Relaxed structures from a DFT study of these cases:
- MoOCl4 adsorbed on a full inhibitor layer of bis(dimethylamino)dimethylsilane (bound by SiMe2(NMe2)2 → SiC6H17N2* + ½ H2; 2.0 per nm²) on bare Mo(110)
- the reaction MoOCl4 → MoOCl3* + Cl* at a full inhibitor layer of bis(dimethylamino)dimethylsilane (bound by SiMe2(NMe2)2 → SiC6H17N2* + ½ H2; 2.0 per nm²) on bare Mo(110)
- MoOCl4 adsorbed on a full inhibitor layer of bis(dimethylamino)dimethylsilane (bound by SiMe2(NMe2)2 → SiC6H17N2* + ½ H2; 2.0 per nm²), less one molecule per cell, on bare Mo(110)
- the reaction MoOCl4 → MoOCl3* + Cl* at a full inhibitor layer of bis(dimethylamino)dimethylsilane (bound by SiMe2(NMe2)2 → SiC6H17N2* + ½ H2; 2.0 per nm²), less one molecule per cell, on bare Mo(110)

They can include metastable forms and reference structures, such as a clean host or a free molecule. Learned potentials proposed many of the starting structures, and made any amorphous part.

A slab (C18Cl4H51Mo89N6OSi3), relaxed in r2SCAN+rVV10 with the first 44 atoms held:
172
Lattice="12.9631 0 0 -6.1003 11.8623 0 0 0 27.5" pbc="T T F"
Mo 6.482 0 6
Mo 9.15 0.539 6
Mo 11.819 1.078 6
Mo 1.525 1.618 6
Mo 4.194 2.157 6
Mo 6.863 2.696 6
Mo 9.532 3.235 6
Mo -0.762 3.774 6
Mo 1.906 4.314 6
Mo 4.575 4.853 6
Mo 7.244 5.392 6
Mo -3.05 5.931 6
Mo -0.381 6.47 6
Mo 2.288 7.01 6
Mo 4.957 7.549 6
Mo 7.625 8.088 6
Mo -2.669 8.627 6
Mo 0 9.166 6
Mo 2.669 9.706 6
Mo 5.338 10.245 6
Mo -4.957 10.784 6
Mo -2.288 11.323 6
Mo 0 0 8.223
Mo 2.669 0.539 8.223
Mo 5.338 1.078 8.223
Mo 8.007 1.618 8.223
Mo 10.676 2.157 8.223
Mo 0.381 2.696 8.223
Mo 3.05 3.235 8.223
Mo 5.719 3.774 8.223
Mo 8.388 4.314 8.223
Mo -1.906 4.853 8.223
Mo 0.763 5.392 8.223
Mo 3.431 5.931 8.223
Mo 6.1 6.47 8.223
Mo 8.769 7.01 8.223
Mo -1.525 7.549 8.223
Mo 1.144 8.088 8.223
Mo 3.813 8.627 8.223
Mo 6.482 9.166 8.223
Mo -3.813 9.706 8.223
Mo -1.144 10.245 8.223
Mo 1.525 10.784 8.223
Mo 4.194 11.323 8.223
Mo 6.874 2.688 10.426
Mo -0.38 6.455 10.445
Mo 2.262 7.023 10.421
Mo 5.358 10.239 10.444
Mo -4.972 10.795 10.44
Mo 6.481 0.005 10.46
Mo 9.166 0.546 10.477
Mo 11.816 1.079 10.472
Mo 1.543 1.627 10.471
Mo 4.205 2.153 10.451
Mo 9.516 3.231 10.478
Mo -0.79 3.756 10.469
Mo 1.909 4.318 10.467
Mo 4.56 4.85 10.453
Mo 7.256 5.407 10.477
Mo -3.042 5.939 10.477
Mo 4.941 7.543 10.469
Mo 7.63 8.095 10.475
Mo -2.68 8.617 10.482
Mo -0.009 9.164 10.458
Mo 2.671 9.714 10.457
Mo -2.294 11.313 10.464
Mo 5.659 3.798 12.539
Mo 0.809 5.379 12.538
Mo 2.681 0.561 12.569
Mo 5.341 1.091 12.577
Mo 7.98 1.648 12.644
Mo 0.361 2.697 12.574
Mo 8.406 4.341 12.589
Mo -1.938 4.832 12.593
Mo 3.465 5.912 12.621
Mo 6.112 6.509 12.623
Mo -1.489 7.506 12.645
Mo 1.162 8.055 12.56
Mo 3.808 8.606 12.57
Mo 6.488 9.177 12.573
Mo -3.757 9.705 12.63
Mo -1.154 10.291 12.63
Mo 1.539 10.715 12.618
Mo 4.147 11.326 12.608
Mo 6.849 11.854 12.59
Mo 3.01 3.202 12.719
Mo 10.702 2.111 12.76
Mo 8.707 7.047 12.762
C 4.942 5.316 14.318
H 5.577 4.354 14.432
C -2.655 10.04 14.6
C 3.08 10.898 14.567
H -1.557 10.293 14.713
H 1.987 10.626 14.684
H 0.768 2.937 14.78
H 5.635 6.076 14.767
H 5.688 11.458 14.839
H -2.26 5.482 14.911
H 5.83 1.573 15.034
N 7.918 1.635 15.016
H 8.765 3.569 14.999
H 1.125 4.69 15.039
N -1.404 7.424 14.992
H 7.726 9.544 15.03
H -0.076 0.971 15.129
N 2.801 3.416 15.078
H 0.704 7.407 15.127
H 6.589 8.178 15.147
H 3.565 10.065 15.094
N 10.82 1.485 15.171
H -0.518 5.545 15.245
H 3.773 7.603 15.188
N 8.632 7.603 15.166
H -3.125 10.86 15.16
H 2.396 1.357 15.285
H 7.023 3.508 15.297
C 1.381 3.673 15.339
H -0.02 9.022 15.302
H 0.477 11.858 15.327
C 11.931 0.52 15.422
Si 9.298 0.606 15.535
C 6.659 1.06 15.543
H 4.1 1.78 15.477
C 7.97 3.02 15.518
C -1.471 6.026 15.452
Si -2.781 8.453 15.539
C 7.55 8.573 15.507
C -0.142 7.969 15.555
C 3.09 2.098 15.702
H -0.98 3.147 15.738
Si 3.834 4.781 15.723
H 9.035 5.604 15.783
H 7.343 6.067 15.807
C 8.357 6.416 16.012
C 11.099 2.623 16.091
H 10.282 3.333 16.112
C 3.367 7.45 16.195
N 2.89 6.085 16.346
H 2.541 8.158 16.329
H 1.125 3.524 16.396
H 12.002 0.256 16.484
H -1.665 5.947 16.532
H 6.554 1.224 16.622
H 8.132 3.061 16.605
H -0.116 7.849 16.645
H 7.481 8.733 16.59
H 2.951 2.126 16.783
H 5.434 3.203 16.875
H 4.141 7.71 16.936
O -4.673 11.381 17.024
H 11.291 2.262 17.108
C 4.833 4.073 17.132
H 8.427 6.665 17.078
C 9.155 0.34 17.371
C -2.638 8.61 17.385
H 5.506 4.851 17.508
H 2.156 11.622 17.597
C 2.263 5.898 17.654
H 1.354 6.504 17.728
H -1.929 9.397 17.654
H 3.91 11.636 17.746
H 1.985 4.857 17.822
H -3.583 8.908 17.84
H -2.322 7.689 17.883
H 9.111 1.26 17.959
H 4.188 3.769 17.961
H 2.93 6.198 18.473
Mo 1.534 0.055 18.603
Cl 3.885 0.411 18.703
Cl 1.301 2.398 18.771
Cl 6.106 11.854 19.19
Cl -4.274 10.164 20.08

A slab (C18Cl4H51Mo89N6OSi3), relaxed in r2SCAN+rVV10 with the first 44 atoms held:
172
Lattice="12.9631 0 0 -6.1003 11.8623 0 0 0 27.5" pbc="T T F"
Mo 6.482 0 6
Mo 9.15 0.539 6
Mo 11.819 1.078 6
Mo 1.525 1.618 6
Mo 4.194 2.157 6
Mo 6.863 2.696 6
Mo 9.532 3.235 6
Mo -0.762 3.774 6
Mo 1.906 4.314 6
Mo 4.575 4.853 6
Mo 7.244 5.392 6
Mo -3.05 5.931 6
Mo -0.381 6.47 6
Mo 2.288 7.01 6
Mo 4.957 7.549 6
Mo 7.625 8.088 6
Mo -2.669 8.627 6
Mo 0 9.166 6
Mo 2.669 9.706 6
Mo 5.338 10.245 6
Mo -4.957 10.784 6
Mo -2.288 11.323 6
Mo 0 0 8.223
Mo 2.669 0.539 8.223
Mo 5.338 1.078 8.223
Mo 8.007 1.618 8.223
Mo 10.676 2.157 8.223
Mo 0.381 2.696 8.223
Mo 3.05 3.235 8.223
Mo 5.719 3.774 8.223
Mo 8.388 4.314 8.223
Mo -1.906 4.853 8.223
Mo 0.763 5.392 8.223
Mo 3.431 5.931 8.223
Mo 6.1 6.47 8.223
Mo 8.769 7.01 8.223
Mo -1.525 7.549 8.223
Mo 1.144 8.088 8.223
Mo 3.813 8.627 8.223
Mo 6.482 9.166 8.223
Mo -3.813 9.706 8.223
Mo -1.144 10.245 8.223
Mo 1.525 10.784 8.223
Mo 4.194 11.323 8.223
Mo 6.872 2.688 10.427
Mo -0.38 6.455 10.445
Mo 2.262 7.023 10.422
Mo 5.358 10.239 10.443
Mo -4.972 10.795 10.439
Mo 6.481 0.005 10.458
Mo 9.166 0.546 10.477
Mo 11.815 1.078 10.471
Mo 1.543 1.626 10.47
Mo 4.205 2.153 10.451
Mo 9.517 3.231 10.477
Mo -0.79 3.756 10.468
Mo 1.911 4.317 10.467
Mo 4.561 4.85 10.453
Mo 7.256 5.407 10.474
Mo -3.043 5.939 10.477
Mo 4.942 7.545 10.468
Mo 7.632 8.095 10.474
Mo -2.678 8.618 10.481
Mo -0.009 9.163 10.456
Mo 2.671 9.715 10.457
Mo -2.293 11.314 10.463
Mo 5.656 3.802 12.538
Mo 0.814 5.376 12.541
Mo 2.683 0.564 12.569
Mo 5.339 1.09 12.58
Mo 7.976 1.65 12.639
Mo 0.357 2.691 12.569
Mo 8.404 4.342 12.588
Mo -1.94 4.831 12.592
Mo 3.467 5.917 12.62
Mo 6.113 6.514 12.619
Mo -1.49 7.506 12.643
Mo 1.163 8.055 12.56
Mo 3.808 8.606 12.569
Mo 6.487 9.182 12.575
Mo -3.755 9.706 12.63
Mo -1.151 10.29 12.627
Mo 1.538 10.715 12.615
Mo 4.15 11.328 12.61
Mo 6.854 11.852 12.587
Mo 3.01 3.199 12.722
Mo 10.704 2.108 12.764
Mo 8.707 7.05 12.76
C 4.946 5.331 14.316
H 5.579 4.367 14.428
C -2.641 10.042 14.595
C 3.071 10.907 14.565
H -1.538 10.276 14.704
H 1.98 10.627 14.681
H 0.724 3.08 14.777
H 5.647 6.09 14.753
H 1.176 4.826 14.947
H -2.313 5.507 14.894
H 5.668 11.471 14.93
H 5.797 1.582 15.035
N 7.891 1.64 15.003
H 8.723 3.581 14.966
N -1.411 7.419 14.991
H 7.738 9.566 15.026
N 2.779 3.469 15.086
H 0.697 7.375 15.129
H 6.59 8.208 15.138
H 3.56 10.079 15.096
H -0.102 0.997 15.158
N 10.796 1.509 15.162
H -0.569 5.514 15.221
H 3.792 7.625 15.224
N 8.628 7.617 15.171
H -3.099 10.87 15.15
H 6.552 0.001 15.3
H 2.289 1.43 15.322
H 6.993 3.508 15.316
C 1.37 3.81 15.305
H -0.007 8.996 15.309
C -1.507 6.02 15.439
Si 9.277 0.62 15.526
C 11.906 0.556 15.471
C 6.633 1.062 15.53
C 7.948 3.025 15.507
Si -2.78 8.458 15.539
C 7.551 8.597 15.503
H 3.997 1.797 15.582
C -0.143 7.943 15.559
Si 3.853 4.801 15.733
C 2.989 2.156 15.753
H 8.998 5.61 15.789
H 7.317 6.11 15.833
H -0.913 3.026 15.905
H 10.356 3.48 15.85
C 8.34 6.438 16.023
C 11.037 2.667 16.064
C 3.382 7.478 16.23
H 2.537 8.168 16.343
H 1.088 3.742 16.364
N 2.94 6.104 16.397
H 11.969 0.343 16.545
H -1.697 5.934 16.519
H 6.539 1.213 16.612
H 8.148 3.067 16.588
H -0.12 7.819 16.648
H 7.476 8.761 16.586
H 2.804 2.217 16.827
H 5.433 3.17 16.842
H 4.142 7.77 16.973
H 10.959 2.375 17.116
C 4.865 4.056 17.114
H 8.428 6.687 17.088
O -4.489 11.307 17.064
C 9.124 0.367 17.364
C -2.629 8.611 17.386
H 5.57 4.814 17.473
H 2.205 11.536 17.573
C 2.321 5.902 17.706
H -1.94 9.416 17.653
H 1.389 6.472 17.778
H 3.934 11.789 17.78
H 8.93 1.282 17.929
H 2.082 4.852 17.883
H -2.277 7.698 17.874
H -3.579 8.875 17.853
H 4.236 3.768 17.96
H 2.978 6.233 18.521
Mo 1.461 0.009 18.628
Cl 0.685 2.242 18.571
Cl 3.617 0.913 18.994
Cl 6.082 11.272 19.086
Cl -4.057 10.221 20.146

A slab (C18Cl4H51Mo89N6OSi3, net moment 1 μB), relaxed in r2SCAN+rVV10 with the first 44 atoms held:
172
Lattice="12.9631 0 0 -6.1003 11.8623 0 0 0 27.5" pbc="T T F"
Mo 6.482 0 6
Mo 9.15 0.539 6
Mo 11.819 1.078 6
Mo 1.525 1.618 6
Mo 4.194 2.157 6
Mo 6.863 2.696 6
Mo 9.532 3.235 6
Mo -0.762 3.774 6
Mo 1.906 4.314 6
Mo 4.575 4.853 6
Mo 7.244 5.392 6
Mo -3.05 5.931 6
Mo -0.381 6.47 6
Mo 2.288 7.01 6
Mo 4.957 7.549 6
Mo 7.625 8.088 6
Mo -2.669 8.627 6
Mo 0 9.166 6
Mo 2.669 9.706 6
Mo 5.338 10.245 6
Mo -4.957 10.784 6
Mo -2.288 11.323 6
Mo 0 0 8.223
Mo 2.669 0.539 8.223
Mo 5.338 1.078 8.223
Mo 8.007 1.618 8.223
Mo 10.676 2.157 8.223
Mo 0.381 2.696 8.223
Mo 3.05 3.235 8.223
Mo 5.719 3.774 8.223
Mo 8.388 4.314 8.223
Mo -1.906 4.853 8.223
Mo 0.763 5.392 8.223
Mo 3.431 5.931 8.223
Mo 6.1 6.47 8.223
Mo 8.769 7.01 8.223
Mo -1.525 7.549 8.223
Mo 1.144 8.088 8.223
Mo 3.813 8.627 8.223
Mo 6.482 9.166 8.223
Mo -3.813 9.706 8.223
Mo -1.144 10.245 8.223
Mo 1.525 10.784 8.223
Mo 4.194 11.323 8.223
Mo 6.873 2.688 10.426
Mo -0.379 6.456 10.445
Mo 2.262 7.023 10.421
Mo 5.359 10.238 10.443
Mo -4.972 10.795 10.44
Mo 6.481 0.005 10.459
Mo 9.166 0.545 10.478
Mo 11.815 1.079 10.472
Mo 1.543 1.626 10.47
Mo 4.204 2.154 10.451
Mo 9.517 3.231 10.479
Mo -0.789 3.757 10.468
Mo 1.91 4.318 10.467
Mo 4.56 4.85 10.453
Mo 7.256 5.407 10.476
Mo -3.042 5.939 10.477
Mo 4.942 7.543 10.468
Mo 7.631 8.095 10.474
Mo -2.679 8.617 10.483
Mo -0.01 9.164 10.458
Mo 2.671 9.714 10.458
Mo -2.293 11.313 10.464
Mo 5.659 3.799 12.538
Mo 0.81 5.378 12.541
Mo 2.682 0.562 12.568
Mo 5.34 1.091 12.578
Mo 7.979 1.647 12.641
Mo 0.361 2.696 12.571
Mo 8.406 4.342 12.589
Mo -1.937 4.832 12.592
Mo 3.465 5.912 12.62
Mo 6.113 6.51 12.622
Mo -1.49 7.506 12.647
Mo 1.163 8.056 12.56
Mo 3.809 8.605 12.569
Mo 6.486 9.178 12.573
Mo -3.758 9.706 12.63
Mo -1.153 10.292 12.63
Mo 1.539 10.716 12.618
Mo 4.148 11.326 12.609
Mo 6.851 11.854 12.588
Mo 3.008 3.2 12.722
Mo 10.704 2.112 12.76
Mo 8.707 7.048 12.762
C 4.943 5.32 14.317
H 5.574 4.355 14.43
C -2.656 10.043 14.601
C 3.079 10.903 14.569
H -1.558 10.294 14.711
H 1.987 10.629 14.686
H 0.764 2.966 14.795
H 5.642 6.079 14.758
H -2.262 5.487 14.92
H 5.692 11.467 14.857
H 5.826 1.583 15.035
N 7.915 1.64 15.017
H 8.765 3.573 14.994
H 1.136 4.717 15.03
N -1.406 7.427 15.001
H 7.725 9.547 15.034
N 2.8 3.429 15.093
H 0.702 7.409 15.137
H 6.588 8.182 15.149
H 3.566 10.07 15.094
H -0.079 0.981 15.153
N 10.818 1.491 15.182
H 3.778 7.61 15.19
N 8.631 7.607 15.173
H -3.125 10.867 15.156
H 6.573 0.004 15.322
H 2.386 1.374 15.308
H 7.023 3.516 15.289
C 1.382 3.702 15.346
H -0.521 5.549 15.259
H -0.019 9.025 15.302
C 11.928 0.528 15.441
Si 9.294 0.612 15.535
C 6.655 1.067 15.542
H 4.089 1.791 15.512
C 7.969 3.027 15.515
C -1.475 6.03 15.463
Si -2.783 8.457 15.54
C 7.548 8.576 15.511
C -0.144 7.973 15.562
C 3.078 2.114 15.728
Si 3.84 4.792 15.726
H -0.976 3.143 15.757
H 9.03 5.604 15.781
H 7.339 6.074 15.813
C 8.355 6.419 16.015
C 11.091 2.632 16.098
H 10.282 3.351 16.099
C 3.374 7.463 16.198
H 2.546 8.169 16.328
H 1.122 3.573 16.405
N 2.902 6.097 16.358
H 11.989 0.264 16.503
H -1.672 5.955 16.543
H 6.552 1.229 16.622
H 8.13 3.072 16.602
H 7.478 8.735 16.595
H -0.119 7.86 16.653
H 2.93 2.151 16.808
H 5.449 3.217 16.872
H 4.148 7.729 16.936
H 11.262 2.277 17.121
C 4.847 4.085 17.133
H 8.429 6.662 17.082
O -4.657 11.377 17.103
C 9.147 0.346 17.372
C -2.643 8.622 17.388
H 5.52 4.864 17.505
H 2.153 11.62 17.595
C 2.28 5.913 17.667
H 1.368 6.516 17.742
H -1.938 9.414 17.654
H 2.007 4.872 17.84
H -3.592 8.913 17.84
H 3.905 11.649 17.75
H -2.32 7.706 17.889
H 9.091 1.266 17.958
H 4.207 3.781 17.966
H 2.947 6.219 18.484
Mo 1.514 0.062 18.678
Cl 3.839 0.496 18.841
Cl 1.205 2.396 18.797
Cl 6.094 11.805 19.263
Cl -4.26 10.171 20.146

A slab (C18Cl4H51Mo89N6OSi3), relaxed in r2SCAN+rVV10 with the first 44 atoms held:
172
Lattice="12.9631 0 0 -6.1003 11.8623 0 0 0 27.5" pbc="T T F"
Mo 6.482 0 6
Mo 9.15 0.539 6
Mo 11.819 1.078 6
Mo 1.525 1.618 6
Mo 4.194 2.157 6
Mo 6.863 2.696 6
Mo 9.532 3.235 6
Mo -0.762 3.774 6
Mo 1.906 4.314 6
Mo 4.575 4.853 6
Mo 7.244 5.392 6
Mo -3.05 5.931 6
Mo -0.381 6.47 6
Mo 2.288 7.01 6
Mo 4.957 7.549 6
Mo 7.625 8.088 6
Mo -2.669 8.627 6
Mo 0 9.166 6
Mo 2.669 9.706 6
Mo 5.338 10.245 6
Mo -4.957 10.784 6
Mo -2.288 11.323 6
Mo 0 0 8.223
Mo 2.669 0.539 8.223
Mo 5.338 1.078 8.223
Mo 8.007 1.618 8.223
Mo 10.676 2.157 8.223
Mo 0.381 2.696 8.223
Mo 3.05 3.235 8.223
Mo 5.719 3.774 8.223
Mo 8.388 4.314 8.223
Mo -1.906 4.853 8.223
Mo 0.763 5.392 8.223
Mo 3.431 5.931 8.223
Mo 6.1 6.47 8.223
Mo 8.769 7.01 8.223
Mo -1.525 7.549 8.223
Mo 1.144 8.088 8.223
Mo 3.813 8.627 8.223
Mo 6.482 9.166 8.223
Mo -3.813 9.706 8.223
Mo -1.144 10.245 8.223
Mo 1.525 10.784 8.223
Mo 4.194 11.323 8.223
Mo 6.863 2.689 10.439
Mo 1.909 4.342 10.446
Mo -0.378 6.467 10.443
Mo 2.265 7.025 10.429
Mo 5.36 10.234 10.437
Mo -4.968 10.784 10.426
Mo 6.488 0.006 10.46
Mo 9.155 0.547 10.476
Mo 11.808 1.067 10.456
Mo 1.526 1.616 10.451
Mo 4.2 2.159 10.461
Mo 9.518 3.232 10.47
Mo -0.779 3.759 10.455
Mo 4.564 4.867 10.461
Mo 7.26 5.407 10.481
Mo -3.038 5.94 10.474
Mo 4.938 7.538 10.476
Mo 7.633 8.087 10.483
Mo -2.681 8.62 10.484
Mo -0.005 9.167 10.459
Mo 2.674 9.715 10.459
Mo -2.287 11.318 10.47
Mo 0.371 2.711 12.538
Mo 0.818 5.35 12.547
Mo 2.596 0.513 12.575
Mo 5.326 1.138 12.625
Mo 7.945 1.657 12.645
Mo 3.027 3.192 12.615
Mo 5.683 3.846 12.552
Mo 8.428 4.349 12.6
Mo -1.913 4.836 12.581
Mo -1.467 7.484 12.642
Mo 1.181 8.062 12.568
Mo 3.817 8.595 12.574
Mo 6.483 9.168 12.566
Mo -3.728 9.709 12.646
Mo -1.134 10.29 12.617
Mo 1.536 10.732 12.633
Mo 4.118 11.322 12.603
Mo 6.85 11.851 12.587
Mo 10.741 2.115 12.698
Mo 3.47 5.907 12.687
Mo 6.123 6.503 12.651
Mo 8.734 7.042 12.776
C 4.879 5.374 14.417
H 5.267 4.299 14.528
Cl 3.62 1.593 14.565
H 5.819 5.991 14.624
C -2.569 10.013 14.609
C 3.029 11.056 14.586
H -1.492 10.339 14.717
H 1.912 10.93 14.71
H 5.69 11.422 14.679
H 9.079 3.71 14.812
H 0.043 0.888 14.879
H -2.073 5.474 14.949
H 7.806 9.527 14.945
N 10.982 1.52 15.047
N 8.08 1.859 15.026
N -1.266 7.43 14.994
H 7.324 3.806 15.146
H 0.852 7.481 15.07
H 3.426 10.197 15.128
C 12.034 0.489 15.228
H 2.059 3.849 15.228
H -0.312 5.569 15.184
N 8.748 7.611 15.166
H 6.706 8.153 15.246
H -3.072 10.82 15.157
H 3.686 8.104 15.323
H 0.072 9.076 15.267
H 6.015 2 15.375
C 8.246 3.27 15.388
C -1.268 6.03 15.449
H 6.638 0.362 15.541
Si 9.414 0.767 15.497
H -0.598 3.035 15.477
C -0.004 8.018 15.516
Si -2.656 8.435 15.545
C 7.676 8.592 15.503
C 6.856 1.411 15.737
H 7.475 6.054 15.784
C 11.427 2.654 15.89
H 10.703 3.461 15.885
H 9.192 5.65 15.851
C 8.468 6.437 16.024
H 4.902 9.115 16.144
Si 4.273 5.572 16.23
H 12.178 0.226 16.283
C 1.925 4.16 16.268
C 4.165 8.311 16.29
H 0.849 4.249 16.447
H 8.444 3.408 16.462
N 2.555 5.453 16.501
H -1.401 5.947 16.539
H 0.068 7.893 16.603
H 7.679 8.832 16.574
H 6.949 1.569 16.816
N 4.797 7.118 16.797
H 11.604 2.331 16.923
H 4.845 3.265 16.889
H 2.294 3.365 16.933
H 3.387 8.703 16.968
H 8.478 6.714 17.085
H 6.212 4.324 17.242
C 5.122 4.258 17.254
Cl -4.445 11.86 17.307
C 9.414 0.565 17.358
C -2.534 8.558 17.404
H 10.31 0.03 17.686
H -1.698 9.204 17.678
H 2.451 11.84 17.678
C 2.125 5.974 17.798
H 1.032 6.054 17.812
H -3.425 9.025 17.831
Cl 4.948 0.012 17.927
H 9.386 1.514 17.901
H -2.393 7.592 17.895
H 2.535 6.966 17.979
C 5.395 7.332 18.101
H 6.106 8.165 18.061
H 4.79 4.303 18.295
H 5.934 6.446 18.434
H 2.408 5.319 18.637
H 4.647 7.583 18.869
Mo 3.026 0.626 19.078
O 2.83 2.279 19.168
Cl -3.65 11.021 20.744

A slab (C18Cl4H51Mo89N6OSi3, net moment 1.9 μB), relaxed in r2SCAN+rVV10 with the first 44 atoms held:
172
Lattice="12.9631 0 0 -6.1003 11.8623 0 0 0 27.5" pbc="T T F"
Mo 6.482 0 6
Mo 9.15 0.539 6
Mo 11.819 1.078 6
Mo 1.525 1.618 6
Mo 4.194 2.157 6
Mo 6.863 2.696 6
Mo 9.532 3.235 6
Mo -0.762 3.774 6
Mo 1.906 4.314 6
Mo 4.575 4.853 6
Mo 7.244 5.392 6
Mo -3.05 5.931 6
Mo -0.381 6.47 6
Mo 2.288 7.01 6
Mo 4.957 7.549 6
Mo 7.625 8.088 6
Mo -2.669 8.627 6
Mo 0 9.166 6
Mo 2.669 9.706 6
Mo 5.338 10.245 6
Mo -4.957 10.784 6
Mo -2.288 11.323 6
Mo 0 0 8.223
Mo 2.669 0.539 8.223
Mo 5.338 1.078 8.223
Mo 8.007 1.618 8.223
Mo 10.676 2.157 8.223
Mo 0.381 2.696 8.223
Mo 3.05 3.235 8.223
Mo 5.719 3.774 8.223
Mo 8.388 4.314 8.223
Mo -1.906 4.853 8.223
Mo 0.763 5.392 8.223
Mo 3.431 5.931 8.223
Mo 6.1 6.47 8.223
Mo 8.769 7.01 8.223
Mo -1.525 7.549 8.223
Mo 1.144 8.088 8.223
Mo 3.813 8.627 8.223
Mo 6.482 9.166 8.223
Mo -3.813 9.706 8.223
Mo -1.144 10.245 8.223
Mo 1.525 10.784 8.223
Mo 4.194 11.323 8.223
Mo 6.862 2.689 10.438
Mo 1.909 4.342 10.447
Mo -0.378 6.467 10.443
Mo 2.265 7.025 10.429
Mo 5.36 10.234 10.438
Mo -4.969 10.783 10.426
Mo 6.488 0.005 10.46
Mo 9.155 0.546 10.476
Mo 11.808 1.067 10.456
Mo 1.526 1.615 10.451
Mo 4.2 2.159 10.462
Mo 9.518 3.232 10.47
Mo -0.779 3.759 10.456
Mo 4.564 4.867 10.461
Mo 7.26 5.407 10.48
Mo -3.038 5.939 10.473
Mo 4.939 7.539 10.476
Mo 7.633 8.087 10.482
Mo -2.681 8.621 10.484
Mo -0.004 9.167 10.459
Mo 2.674 9.715 10.459
Mo -2.287 11.318 10.471
Mo 0.37 2.711 12.539
Mo 0.819 5.35 12.547
Mo 2.595 0.511 12.574
Mo 5.325 1.137 12.626
Mo 7.943 1.658 12.642
Mo 3.028 3.191 12.617
Mo 5.68 3.846 12.552
Mo 8.429 4.349 12.6
Mo -1.912 4.835 12.582
Mo 6.124 6.503 12.647
Mo -1.465 7.484 12.639
Mo 1.181 8.063 12.569
Mo 3.817 8.596 12.574
Mo 6.485 9.168 12.566
Mo -3.726 9.708 12.648
Mo -1.134 10.288 12.619
Mo 1.534 10.732 12.633
Mo 4.116 11.323 12.604
Mo 6.85 11.852 12.587
Mo 10.741 2.117 12.697
Mo 3.47 5.909 12.687
Mo 8.736 7.039 12.774
C 4.882 5.383 14.415
H 5.265 4.307 14.529
Cl 3.618 1.584 14.566
H 5.824 5.997 14.62
C -2.562 10 14.611
C 3.018 11.065 14.584
H -1.49 10.333 14.727
H 1.901 10.941 14.711
H 5.676 11.424 14.67
H 9.086 3.719 14.798
H 0.033 0.885 14.886
H -2.063 5.462 14.932
H 7.802 9.513 14.922
N 10.973 1.525 15.04
N 8.077 1.872 15.011
N -1.262 7.42 14.985
H 7.328 3.822 15.122
H 0.858 7.485 15.054
N 8.751 7.6 15.149
H 3.413 10.208 15.129
C 12.02 0.489 15.223
H 2.103 3.84 15.244
H -0.3 5.561 15.165
H 6.707 8.136 15.241
H -3.077 10.803 15.152
H 3.694 8.117 15.305
H 0.065 9.073 15.28
H 6.013 2.027 15.352
C 8.248 3.284 15.369
C -1.257 6.019 15.432
H 6.626 0.385 15.528
Si 9.403 0.777 15.497
H -0.603 3.036 15.475
C -0.001 8.011 15.51
Si -2.654 8.421 15.549
C 7.677 8.58 15.486
C 6.848 1.433 15.719
H 7.487 6.03 15.753
C 11.422 2.655 15.888
H 10.699 3.462 15.891
H 9.208 5.649 15.857
C 8.469 6.427 16.009
H 4.906 9.137 16.125
Si 4.285 5.592 16.234
H 12.154 0.22 16.277
C 1.95 4.164 16.278
C 4.17 8.331 16.273
H 8.44 3.425 16.444
H 0.87 4.247 16.438
N 2.568 5.464 16.503
H -1.389 5.928 16.521
H 0.077 7.869 16.595
H 7.689 8.831 16.554
H 6.938 1.591 16.798
N 4.806 7.143 16.787
H 11.601 2.325 16.918
H 4.893 3.293 16.881
H 3.389 8.723 16.947
H 2.316 3.383 16.961
H 8.456 6.712 17.068
H 6.242 4.374 17.238
Cl -4.489 11.72 17.239
C 5.153 4.288 17.251
C 9.395 0.581 17.356
C -2.538 8.511 17.406
H 8.526 0 17.674
H 10.285 0.041 17.691
H -1.702 9.149 17.699
H 1.041 6.047 17.819
C 2.135 5.986 17.801
H -3.429 8.968 17.844
H 9.37 1.531 17.896
H -2.399 7.534 17.877
Cl -0.932 11.681 17.947
H 2.529 6.987 17.974
C 5.398 7.366 18.094
H 6.107 8.202 18.052
H 4.82 4.317 18.292
H 5.938 6.483 18.433
H 2.434 5.341 18.641
Mo 3.152 0.596 18.859
H 4.646 7.618 18.855
O 3.113 2.252 19.148
Cl -3.478 11.055 20.617
